Relaxed structures: I4/mcm W2B(001) on P63/mmc PtSn(10-10)

3 cells of W2B(001) on 4 of PtSn(10-10), with [010] along [0001]; the film is strained by −0.7% and −1.4% in the plane and +1.0% along its normal. The learned potential PET-MAD placed the film on the substrate, for up to three pairs of terminations. DFT then relaxed up to 6 Å on each side of the interface, with the rest of the substrate held and the rest of the film rigid, and the same atoms of each slab alone.

The interface (30 B, 32 Pt, 32 Sn and 60 W atoms), relaxed in r2SCAN+rVV10:
154
Lattice="0 5.4663 0 -16.5122 0 0 0 0 38.4" pbc="T T F"
Sn -12.386 1.37 6.774
Sn -8.258 1.37 6.774
Sn -4.129 1.37 6.774
Sn -0.001 1.37 6.774
Pt -14.452 2.757 7.83
Pt -10.324 2.757 7.83
Pt -6.196 2.757 7.83
Pt -2.068 2.757 7.83
Pt -14.452 5.452 7.833
Pt -10.324 5.452 7.833
Pt -6.196 5.452 7.833
Pt -2.068 5.452 7.833
Sn -12.385 4.101 8.967
Sn -8.257 4.101 8.967
Sn -4.129 4.101 8.967
Sn -0.001 4.101 8.967
Sn -14.446 1.369 10.165
Sn -10.318 1.369 10.165
Sn -6.19 1.369 10.165
Sn -2.062 1.369 10.165
Pt -12.385 2.734 11.346
Pt -8.257 2.734 11.346
Pt -4.129 2.734 11.346
Pt -0.001 2.734 11.346
Pt -12.386 5.465 11.344
Pt -8.258 5.465 11.344
Pt -4.13 5.465 11.344
Pt -0.002 5.465 11.344
Sn -14.448 4.1 12.52
Sn -10.32 4.1 12.52
Sn -6.192 4.1 12.52
Sn -2.064 4.1 12.52
Sn -12.384 1.367 13.712
Sn -8.256 1.367 13.712
Sn -4.128 1.367 13.712
Sn 0 1.367 13.712
Pt -10.321 2.739 14.847
Pt -6.187 5.45 14.839
Pt -14.452 0.029 14.93
Pt -2.078 0.027 14.927
Pt -14.417 2.746 14.908
Pt -6.157 2.712 14.926
Pt -2.079 2.747 14.874
Pt -10.339 5.464 14.899
Sn -8.243 4.097 16.046
Sn -0.006 4.136 15.954
Sn -12.387 4.103 16.183
Sn -4.12 4.066 16.168
Sn -10.82 1.437 17.13
Sn -5.606 1.174 17.174
Sn -14.64 1.365 17.337
Sn -1.85 1.426 17.289
Pt -0.006 3.159 18.341
Sn -6.826 3.163 18.907
Sn -9.767 4.761 18.941
Pt -12.638 0.545 19.008
Pt -11.834 3.143 19.018
Pt -4.716 4.74 19
Pt -7.255 0.364 19.184
Pt -3.775 1.854 19.155
Pt -9.269 2.058 19.215
Sn -2.226 4.181 19.202
Sn -14.281 3.99 19.272
Pt -16.501 0.665 19.387
W -1.699 2.002 21.313
W -12.843 2.087 21.326
W -3.656 0.207 21.384
W -14.751 0.264 21.445
W -15.629 2.799 21.375
W -4.573 2.919 21.373
W -10.102 3.062 21.444
W -6.392 4.774 21.406
W -11.985 4.861 21.367
W -9.199 0.263 21.473
W -7.308 2.102 21.453
W -0.918 4.815 21.525
B -5.494 1.147 22.517
B -11.037 1.172 22.486
B -2.778 3.823 22.48
B -13.774 3.885 22.488
B -8.246 3.907 22.529
B -0.014 1.128 22.703
W -12.811 0.218 23.776
W -7.308 0.229 23.767
W -1.853 0.185 23.793
W -14.679 2.088 23.776
W -9.209 2.099 23.77
W -3.693 2.08 23.759
W -11.962 2.946 23.757
W -0.981 2.943 23.759
W -6.439 2.956 23.804
W -15.55 4.771 23.788
W -10.085 4.832 23.802
W -4.561 4.818 23.774
B -0.003 1.137 24.913
B -5.495 1.147 24.987
B -11.014 1.168 24.997
B -13.748 3.883 25.012
B -8.26 3.896 24.981
B -2.764 3.869 25.022
W -14.702 0.229 26.177
W -9.189 0.228 26.184
W -3.691 0.217 26.191
W -12.824 2.082 26.185
W -7.323 2.078 26.182
W -1.808 2.062 26.178
W -15.587 2.938 26.168
W -4.569 2.947 26.181
W -10.074 2.961 26.182
W -11.945 4.815 26.182
W -6.439 4.812 26.179
W -0.924 4.814 26.176
B -11.008 1.147 27.353
B -5.504 1.147 27.353
B 0 1.147 27.353
B -13.761 3.881 27.353
B -8.257 3.881 27.353
B -2.753 3.881 27.353
W -12.815 0.212 28.584
W -7.311 0.212 28.584
W -1.807 0.212 28.584
W -14.708 2.087 28.587
W -9.204 2.087 28.587
W -3.7 2.087 28.587
W -11.956 2.943 28.585
W -6.452 2.943 28.585
W -0.948 2.943 28.585
W -15.567 4.818 28.586
W -10.062 4.818 28.586
W -4.558 4.818 28.586
B -11.007 1.146 29.764
B -5.503 1.146 29.764
B 0.001 1.146 29.764
B -13.76 3.88 29.763
B -8.256 3.88 29.763
B -2.752 3.88 29.763
W -14.708 0.21 30.967
W -9.204 0.21 30.967
W -3.7 0.21 30.967
W -12.812 2.086 30.966
W -7.308 2.086 30.966
W -1.804 2.086 30.966
W -15.563 2.942 30.968
W -10.059 2.942 30.968
W -4.555 2.942 30.968
W -11.954 4.82 30.965
W -6.45 4.82 30.965
W -0.946 4.82 30.965
B -11.007 1.145 31.713
B -5.503 1.145 31.713
B 0.001 1.145 31.713
B -13.759 3.881 31.71
B -8.255 3.881 31.71
B -2.751 3.881 31.71

The strained slab of I4/mcm W2B(001) alone (30 B and 60 W atoms), relaxed in r2SCAN+rVV10:
90
Lattice="0 5.4663 0 -16.5122 0 0 0 0 24" pbc="T T F"
W -14.77 0.294 6.869
W -9.265 0.293 6.869
W -3.761 0.294 6.869
W -12.732 2.03 6.869
W -7.227 2.03 6.869
W -1.724 2.03 6.869
W -15.634 2.881 6.866
W -10.129 2.881 6.866
W -4.626 2.881 6.866
W -11.868 4.909 6.866
W -6.363 4.91 6.866
W -0.86 4.909 6.866
B -13.751 3.895 7.752
B -8.246 3.895 7.752
B -2.743 3.895 7.752
B -16.503 1.162 8.122
B -10.999 1.162 8.123
B -5.495 1.162 8.123
W -12.837 0.192 9.189
W -7.333 0.192 9.19
W -1.829 0.192 9.19
W -14.664 2.132 9.189
W -9.16 2.132 9.189
W -3.656 2.132 9.189
W -11.977 2.988 9.19
W -6.473 2.988 9.191
W -0.969 2.988 9.19
W -15.524 4.802 9.191
W -10.019 4.802 9.191
W -4.515 4.802 9.191
B -16.503 1.162 10.326
B -10.999 1.162 10.325
B -5.494 1.162 10.326
B -13.75 3.895 10.478
B -8.246 3.895 10.478
B -2.742 3.895 10.479
W -14.7 0.245 11.599
W -9.196 0.245 11.599
W -3.692 0.245 11.599
W -12.8 2.079 11.599
W -7.296 2.079 11.599
W -1.792 2.079 11.599
W -15.579 2.954 11.6
W -10.075 2.954 11.6
W -4.571 2.954 11.6
W -11.921 4.836 11.6
W -6.417 4.836 11.601
W -0.913 4.836 11.6
B -16.502 1.162 12.771
B -10.998 1.162 12.771
B -5.494 1.162 12.771
B -13.75 3.895 12.771
B -8.246 3.895 12.771
B -2.742 3.895 12.771
W -12.804 0.226 14.002
W -7.3 0.226 14.002
W -1.796 0.226 14.002
W -14.698 2.101 14.005
W -9.194 2.101 14.005
W -3.689 2.101 14.005
W -11.945 2.957 14.004
W -6.441 2.957 14.004
W -0.937 2.957 14.004
W -15.556 4.832 14.004
W -10.052 4.832 14.004
W -4.548 4.832 14.004
B -16.501 1.16 15.182
B -10.997 1.16 15.182
B -5.493 1.16 15.182
B -13.75 3.894 15.181
B -8.246 3.894 15.181
B -2.742 3.894 15.181
W -14.698 0.224 16.385
W -9.194 0.224 16.385
W -3.69 0.224 16.385
W -12.802 2.1 16.384
W -7.298 2.1 16.384
W -1.794 2.1 16.384
W -15.553 2.956 16.387
W -10.048 2.956 16.387
W -4.544 2.956 16.387
W -11.943 4.834 16.383
W -6.439 4.834 16.383
W -0.935 4.834 16.383
B -16.501 1.159 17.131
B -10.997 1.159 17.131
B -5.493 1.159 17.131
B -13.749 3.896 17.128
B -8.245 3.896 17.128
B -2.74 3.896 17.128

The interface (30 B, 32 Pt, 32 Sn and 60 W atoms), relaxed in r2SCAN+rVV10:
154
Lattice="0 5.4663 0 -16.5122 0 0 0 0 38.4" pbc="T T F"
Sn -12.386 1.37 6.726
Sn -8.258 1.37 6.726
Sn -4.129 1.37 6.726
Sn -0.001 1.37 6.726
Pt -14.452 2.757 7.782
Pt -10.324 2.757 7.782
Pt -6.196 2.757 7.782
Pt -2.068 2.757 7.782
Pt -14.452 5.452 7.786
Pt -10.324 5.452 7.786
Pt -6.196 5.452 7.786
Pt -2.068 5.452 7.786
Sn -12.385 4.101 8.919
Sn -8.257 4.101 8.919
Sn -4.129 4.101 8.919
Sn -0.001 4.101 8.919
Sn -14.446 1.369 10.118
Sn -10.318 1.369 10.118
Sn -6.19 1.369 10.118
Sn -2.062 1.369 10.118
Pt -12.385 2.734 11.299
Pt -8.257 2.734 11.299
Pt -4.129 2.734 11.299
Pt -0.001 2.734 11.299
Pt -12.386 5.465 11.297
Pt -8.258 5.465 11.297
Pt -4.13 5.465 11.297
Pt -0.002 5.465 11.297
Sn -14.448 4.1 12.473
Sn -10.32 4.1 12.473
Sn -6.192 4.1 12.473
Sn -2.064 4.1 12.473
Sn -12.384 1.367 13.664
Sn -8.256 1.367 13.664
Sn -4.128 1.367 13.664
Sn 0 1.367 13.664
Pt -10.313 2.741 14.777
Pt -14.456 5.458 14.777
Pt -10.289 0.014 14.867
Pt -2.067 0.003 14.895
Pt -14.48 2.719 14.867
Pt -6.189 2.729 14.895
Pt -2.083 2.74 14.89
Pt -6.173 5.459 14.889
Sn -12.385 4.1 15.945
Sn -16.505 4.098 16.087
Sn -8.263 4.101 16.085
Sn -4.128 4.099 16.162
Sn -14.961 1.255 17.092
Sn -9.808 1.476 17.091
Sn -6.078 1.347 17.256
Sn -2.178 1.384 17.256
Pt -4.142 0.002 18.661
Pt -4.114 2.729 18.661
Pt -8.82 3.42 18.737
Pt -15.946 4.776 18.741
Sn -13.745 3.373 18.894
Sn -11.018 4.825 18.899
Pt -7.977 0.783 19.064
Pt -0.279 1.947 19.065
Pt -13.473 0.618 19.206
Pt -11.293 2.113 19.207
Sn -6.409 4.055 19.247
Sn -1.846 4.141 19.246
B -4.128 1.365 20.481
B -15.155 1.335 20.557
B -9.613 1.394 20.558
W -0.51 0.352 21.344
W -7.746 2.378 21.343
W -5.928 0.433 21.413
W -2.329 2.297 21.413
W -16.128 3.179 21.398
W -5.073 3.176 21.447
W -8.64 5.017 21.398
W -3.183 5.02 21.446
W -11.447 0.428 21.467
W -13.322 2.303 21.466
W -10.549 3.271 21.47
W -14.218 4.925 21.467
B -15.173 1.345 22.469
B -9.595 1.384 22.47
B -4.128 1.365 22.55
B -12.384 4.098 22.608
B -6.89 4.11 22.671
B -1.366 4.086 22.672
W -13.334 0.425 23.789
W -7.839 0.449 23.786
W -2.324 0.45 23.792
W -11.435 2.304 23.79
W -5.932 2.279 23.792
W -0.417 2.28 23.786
W -14.211 3.146 23.812
W -8.703 3.133 23.785
W -3.193 3.158 23.795
W -10.557 5.049 23.812
W -5.063 5.038 23.794
W -16.065 5.062 23.784
B -15.135 1.361 25.044
B -9.633 1.369 25.044
B -4.128 1.365 25.03
B -12.385 4.098 24.981
B -6.891 4.097 24.955
B -1.365 4.098 24.955
W -11.454 0.443 26.193
W -5.95 0.443 26.193
W -0.446 0.443 26.193
W -13.315 2.287 26.197
W -7.811 2.287 26.197
W -2.307 2.287 26.197
W -16.073 3.17 26.195
W -10.569 3.17 26.195
W -5.065 3.17 26.195
W -14.199 5.026 26.195
W -8.695 5.026 26.195
W -3.191 5.026 26.195
B -15.136 1.363 27.324
B -9.632 1.363 27.324
B -4.127 1.363 27.324
B -12.383 4.097 27.397
B -6.878 4.097 27.397
B -1.375 4.097 27.397
W -13.343 0.435 28.6
W -7.839 0.435 28.6
W -2.335 0.435 28.6
W -11.425 2.292 28.601
W -5.92 2.292 28.601
W -0.416 2.292 28.601
W -14.198 3.148 28.597
W -8.694 3.148 28.597
W -3.19 3.148 28.597
W -16.074 5.049 28.601
W -10.57 5.049 28.601
W -5.066 5.049 28.601
B -12.382 4.095 29.728
B -6.878 4.095 29.728
B -1.373 4.095 29.728
B -15.139 1.365 29.845
B -9.635 1.365 29.845
B -4.131 1.365 29.845
W -11.426 0.376 30.967
W -5.922 0.376 30.967
W -0.418 0.376 30.967
W -13.341 2.351 30.962
W -7.837 2.351 30.962
W -2.333 2.351 30.962
W -16.127 3.15 30.964
W -10.623 3.15 30.964
W -5.119 3.15 30.964
W -14.144 5.047 30.959
W -8.64 5.047 30.959
W -3.136 5.047 30.959
B -15.139 1.364 31.729
B -9.635 1.364 31.729
B -4.131 1.364 31.729

The strained slab of I4/mcm W2B(001) alone (30 B and 60 W atoms), relaxed in r2SCAN+rVV10:
90
Lattice="0 5.4663 0 -16.5122 0 0 0 0 25.6" pbc="T T F"
B -15.138 1.365 7.268
B -9.634 1.365 7.268
B -4.13 1.365 7.268
W -11.456 0.377 8.031
W -5.952 0.377 8.031
W -0.448 0.377 8.031
W -13.316 2.353 8.031
W -7.812 2.353 8.031
W -2.308 2.353 8.031
W -16.128 3.174 8.035
W -10.624 3.174 8.035
W -5.12 3.174 8.035
W -14.149 5.023 8.035
W -8.644 5.023 8.035
W -3.14 5.023 8.035
B -15.138 1.365 9.143
B -9.634 1.365 9.143
B -4.13 1.365 9.143
B -12.386 4.098 9.281
B -6.882 4.098 9.281
B -1.378 4.098 9.281
W -13.348 0.441 10.389
W -7.844 0.441 10.389
W -2.34 0.441 10.389
W -11.424 2.29 10.389
W -5.92 2.29 10.389
W -0.416 2.29 10.389
W -14.207 3.143 10.393
W -8.703 3.143 10.393
W -3.199 3.143 10.393
W -16.069 5.054 10.392
W -10.565 5.054 10.392
W -5.061 5.054 10.392
B -12.386 4.098 11.572
B -6.882 4.098 11.572
B -1.378 4.098 11.572
B -15.138 1.365 11.664
B -9.634 1.365 11.664
B -4.13 1.365 11.664
W -11.456 0.443 12.797
W -5.952 0.443 12.797
W -0.448 0.443 12.797
W -13.317 2.287 12.802
W -7.813 2.287 12.802
W -2.309 2.287 12.802
W -16.075 3.17 12.8
W -10.571 3.17 12.8
W -5.067 3.17 12.8
W -14.202 5.027 12.8
W -8.698 5.027 12.8
W -3.194 5.027 12.8
B -15.138 1.364 13.929
B -9.634 1.364 13.929
B -4.13 1.364 13.929
B -12.385 4.097 14.001
B -6.881 4.097 14.001
B -1.377 4.097 14.001
W -13.346 0.436 15.204
W -7.841 0.436 15.204
W -2.337 0.436 15.204
W -11.427 2.293 15.206
W -5.923 2.293 15.206
W -0.419 2.293 15.206
W -14.2 3.149 15.202
W -8.696 3.149 15.202
W -3.192 3.149 15.202
W -16.076 5.049 15.205
W -10.572 5.049 15.205
W -5.068 5.049 15.205
B -12.384 4.095 16.333
B -6.88 4.095 16.333
B -1.376 4.095 16.333
B -15.141 1.365 16.45
B -9.637 1.365 16.45
B -4.133 1.365 16.45
W -11.428 0.377 17.572
W -5.924 0.377 17.572
W -0.42 0.377 17.572
W -13.344 2.351 17.567
W -7.84 2.351 17.567
W -2.336 2.351 17.567
W -16.129 3.151 17.569
W -10.625 3.151 17.569
W -5.121 3.151 17.569
W -14.147 5.047 17.563
W -8.643 5.047 17.563
W -3.138 5.047 17.563
B -15.141 1.365 18.333
B -9.637 1.365 18.333
B -4.133 1.365 18.333

The interface (30 B, 32 Pt, 32 Sn and 60 W atoms), relaxed in r2SCAN+rVV10:
154
Lattice="0 5.4663 0 -16.5122 0 0 0 0 38.4" pbc="T T F"
Sn -12.386 1.37 7.012
Sn -8.258 1.37 7.012
Sn -4.129 1.37 7.012
Sn -0.001 1.37 7.012
Pt -14.452 2.757 8.069
Pt -10.324 2.757 8.069
Pt -6.196 2.757 8.069
Pt -2.068 2.757 8.069
Pt -14.452 5.452 8.072
Pt -10.324 5.452 8.072
Pt -6.196 5.452 8.072
Pt -2.068 5.452 8.072
Sn -12.385 4.101 9.206
Sn -8.257 4.101 9.206
Sn -4.129 4.101 9.206
Sn -0.001 4.101 9.206
Sn -14.446 1.369 10.404
Sn -10.318 1.369 10.404
Sn -6.19 1.369 10.404
Sn -2.062 1.369 10.404
Pt -12.385 2.734 11.585
Pt -8.257 2.734 11.585
Pt -4.129 2.734 11.585
Pt -0.001 2.734 11.585
Pt -12.386 5.465 11.583
Pt -8.258 5.465 11.583
Pt -4.13 5.465 11.583
Pt -0.002 5.465 11.583
Sn -14.448 4.1 12.759
Sn -10.32 4.1 12.759
Sn -6.192 4.1 12.759
Sn -2.064 4.1 12.759
Sn -12.384 1.367 13.95
Sn -8.256 1.367 13.95
Sn -4.128 1.367 13.95
Sn 0 1.367 13.95
Pt -10.248 2.785 15.117
Pt -6.287 2.765 15.138
Pt -14.543 5.432 15.137
Pt -1.991 5.413 15.116
Pt -6.208 0.038 15.179
Pt -10.275 0.069 15.152
Pt -14.465 2.693 15.184
Pt -2.018 2.662 15.154
Sn -4.123 3.986 16.035
Sn -12.379 4.212 16.037
Sn -0.015 3.991 16.51
Sn -8.27 4.204 16.504
Sn -1.782 1.164 17.531
Sn -10.034 1.562 17.532
Sn -14.641 1.149 17.551
Sn -6.384 1.573 17.551
Pt -4.108 0.13 18.014
Pt -12.366 2.589 18.006
Pt -8.435 0.083 19.002
Pt -0.177 2.626 19.011
Pt -8.165 2.836 19.268
Sn -2.733 3.695 19.279
Sn -10.99 4.487 19.278
Pt -16.418 5.341 19.258
Sn -14.232 3.631 19.486
Sn -5.977 4.549 19.486
Pt -13.066 0.678 19.77
Pt -4.812 2.04 19.772
B -14.9 0.107 21.009
B -6.644 2.605 21.012
B -1.205 2.763 21.018
B -9.459 5.416 21.014
B -3.916 0.055 21.064
B -12.172 2.655 21.065
W -15.926 3.723 21.831
W -7.67 4.456 21.831
W -11.225 0.897 21.939
W -0.24 0.989 21.854
W -8.497 1.722 21.857
W -2.97 1.813 21.939
W -10.379 3.599 21.927
W -2.123 4.58 21.928
W -5.771 0.847 22.02
W -14.027 1.864 22.019
W -4.83 3.679 21.995
W -13.086 4.5 21.992
B -6.686 2.716 23.054
B -1.157 2.752 23.1
B -9.414 5.425 23.103
B -14.942 5.461 23.055
B -3.914 0.006 23.175
B -12.17 2.705 23.171
W -13.121 0.915 24.334
W -7.622 0.926 24.292
W -2.099 0.936 24.314
W -15.878 1.785 24.29
W -10.356 1.775 24.312
W -4.865 1.797 24.334
W -8.476 3.644 24.295
W -14.018 3.671 24.332
W -2.979 3.657 24.309
W -11.236 4.519 24.311
W -5.763 4.506 24.336
W -0.22 4.533 24.297
B -12.182 2.728 25.513
B -1.166 2.732 25.535
B -9.423 5.445 25.533
B -3.926 5.449 25.511
B -14.941 0 25.55
B -6.684 2.71 25.552
W -11.244 0.917 26.717
W -5.74 0.917 26.717
W -0.236 0.917 26.717
W -14.002 1.8 26.715
W -8.498 1.8 26.715
W -2.994 1.8 26.715
W -15.864 3.644 26.719
W -10.359 3.644 26.719
W -4.855 3.644 26.719
W -13.118 4.527 26.717
W -7.614 4.527 26.717
W -2.11 4.527 26.717
B -12.18 2.72 27.87
B -6.676 2.72 27.87
B -1.172 2.72 27.87
B -14.931 5.454 27.872
B -9.427 5.454 27.872
B -3.923 5.454 27.872
W -13.127 0.928 29.12
W -7.623 0.928 29.12
W -2.119 0.928 29.12
W -15.881 1.782 29.121
W -10.377 1.782 29.121
W -4.873 1.782 29.121
W -13.985 3.659 29.121
W -8.481 3.659 29.121
W -2.977 3.659 29.121
W -11.233 4.516 29.118
W -5.729 4.516 29.118
W -0.225 4.516 29.118
B -12.182 2.722 30.39
B -6.678 2.722 30.39
B -1.174 2.722 30.39
B -14.937 5.452 30.384
B -9.432 5.452 30.384
B -3.928 5.452 30.384
W -11.211 0.954 31.454
W -5.707 0.954 31.454
W -0.203 0.954 31.454
W -13.954 1.742 31.456
W -8.45 1.742 31.456
W -2.946 1.742 31.456
W -15.9 3.685 31.451
W -10.396 3.685 31.451
W -4.891 3.685 31.451
W -13.16 4.488 31.458
W -7.656 4.488 31.458
W -2.152 4.488 31.458

The strained slab of I4/mcm W2B(001) alone (30 B and 60 W atoms), relaxed in r2SCAN+rVV10:
90
Lattice="0 5.4663 0 -16.5122 0 0 0 0 24" pbc="T T F"
B -12.151 2.722 6.842
B -6.647 2.722 6.842
B -1.143 2.722 6.842
B -14.904 5.455 6.842
B -9.4 5.455 6.842
B -3.896 5.455 6.842
W -11.2 0.927 7.607
W -5.696 0.927 7.607
W -0.192 0.927 7.607
W -13.952 1.782 7.607
W -8.448 1.782 7.607
W -2.944 1.782 7.607
W -15.855 3.66 7.608
W -10.351 3.66 7.608
W -4.847 3.66 7.608
W -13.103 4.516 7.607
W -7.599 4.516 7.607
W -2.095 4.516 7.607
B -12.152 2.722 8.805
B -6.647 2.722 8.805
B -1.144 2.722 8.805
B -14.904 5.455 8.806
B -9.399 5.455 8.806
B -3.896 5.455 8.806
W -13.104 0.935 9.987
W -7.599 0.935 9.987
W -2.095 0.935 9.987
W -15.856 1.775 9.986
W -10.352 1.775 9.986
W -4.848 1.775 9.986
W -13.951 3.668 9.986
W -8.447 3.668 9.986
W -2.943 3.668 9.986
W -11.2 4.508 9.988
W -5.696 4.508 9.988
W -0.192 4.508 9.988
B -12.151 2.722 11.225
B -6.647 2.722 11.225
B -1.143 2.722 11.225
B -14.904 5.454 11.224
B -9.4 5.454 11.224
B -3.896 5.454 11.224
W -11.215 0.916 12.392
W -5.711 0.916 12.392
W -0.207 0.916 12.392
W -13.973 1.799 12.39
W -8.47 1.799 12.39
W -2.965 1.799 12.39
W -15.835 3.643 12.395
W -10.331 3.643 12.395
W -4.827 3.643 12.395
W -13.089 4.526 12.393
W -7.585 4.526 12.393
W -2.081 4.526 12.393
B -12.151 2.719 13.546
B -6.647 2.719 13.546
B -1.143 2.719 13.546
B -14.902 5.453 13.547
B -9.398 5.453 13.547
B -3.894 5.453 13.547
W -13.098 0.927 14.796
W -7.594 0.927 14.796
W -2.09 0.927 14.796
W -15.852 1.782 14.797
W -10.348 1.782 14.797
W -4.844 1.782 14.797
W -13.957 3.658 14.797
W -8.452 3.658 14.797
W -2.948 3.658 14.797
W -11.204 4.515 14.793
W -5.7 4.515 14.793
W -0.196 4.515 14.793
B -12.153 2.722 16.065
B -6.649 2.722 16.065
B -1.145 2.722 16.065
B -14.908 5.451 16.059
B -9.404 5.451 16.059
B -3.9 5.451 16.059
W -11.182 0.954 17.129
W -5.678 0.954 17.129
W -0.174 0.954 17.129
W -13.925 1.741 17.132
W -8.421 1.741 17.132
W -2.917 1.741 17.132
W -15.871 3.684 17.126
W -10.367 3.684 17.126
W -4.863 3.684 17.126
W -13.131 4.488 17.134
W -7.627 4.488 17.134
W -2.123 4.488 17.134
